Relaxed surfaces of GaGeO3 (P-31m)

Miller indices refer to the conventional cell with roughly a = 5.0 Å, c = 5.9 Å. A slab's termination, or an adsorbate's site, needn't be the most stable one. Unless it was free, the lattice is the bulk crystal's, which may come from another functional.

A (0001) slab (4 Ga, 4 Ge and 12 O atoms), relaxed in r2SCAN:
20
Lattice="4.956 0 0 -2.478 4.292 0 0 0 23.2136" pbc="T T F"
Ge 0 0 6.926
O 3.283 0 7.6
O 0.837 1.449 7.6
O -1.641 2.843 7.6
Ga 2.478 1.431 8.685
Ga 0 2.861 8.685
O 1.677 0 9.782
O -0.839 1.452 9.782
O 1.639 2.84 9.782
Ge 0 0 10.395
Ge 0 0 12.819
O 3.279 0 13.432
O 0.839 1.452 13.432
O -1.639 2.84 13.432
Ga 2.478 1.431 14.529
Ga 0 2.861 14.529
O 1.673 0 15.614
O -0.837 1.449 15.614
O 1.641 2.843 15.614
Ge 0 0 16.287

A (0001) slab with H added as an adsorbate (4 Ga, 4 Ge, 1 H and 12 O atoms), relaxed in r2SCAN with the first 11 atoms held:
21
Lattice="4.956 0 0 -2.478 4.292 0 0 0 23.2136" pbc="T T F"
Ge 0 0 5.676
O 3.283 0 6.35
O 0.837 1.449 6.35
O -1.641 2.843 6.35
Ga 2.478 1.431 7.435
Ga 0 2.861 7.435
O 1.677 0 8.532
O -0.839 1.452 8.532
O 1.639 2.84 8.532
Ge 0 0 9.145
Ge 0 0 11.569
O 3.283 0 12.194
O 0.837 1.449 12.194
O -1.641 2.843 12.194
Ga 2.478 1.431 13.285
Ga 0 2.861 13.285
O 1.675 0 14.379
O -0.837 1.45 14.379
O 1.641 2.842 14.379
Ge 0 0 14.989
H 0 0 16.502

A (0001) slab with H added as an adsorbate (4 Ga, 4 Ge, 1 H and 12 O atoms), relaxed in r2SCAN with the first 11 atoms held:
21
Lattice="4.956 0 0 -2.478 4.292 0 0 0 23.2136" pbc="T T F"
Ge 0 0 5.676
O 3.283 0 6.35
O 0.837 1.449 6.35
O -1.641 2.843 6.35
Ga 2.478 1.431 7.435
Ga 0 2.861 7.435
O 1.677 0 8.532
O -0.839 1.452 8.532
O 1.639 2.84 8.532
Ge 0 0 9.145
Ge 0 0 11.569
O 0.841 1.457 12.162
O 3.267 2.822 12.193
O 0.81 4.24 12.193
Ga 2.498 1.371 13.252
Ga -0.062 2.849 13.252
O 1.676 0.024 14.334
O -0.817 1.463 14.334
O 1.638 2.836 14.457
Ge 0.107 0.186 15.338
H 1.38 2.391 15.277
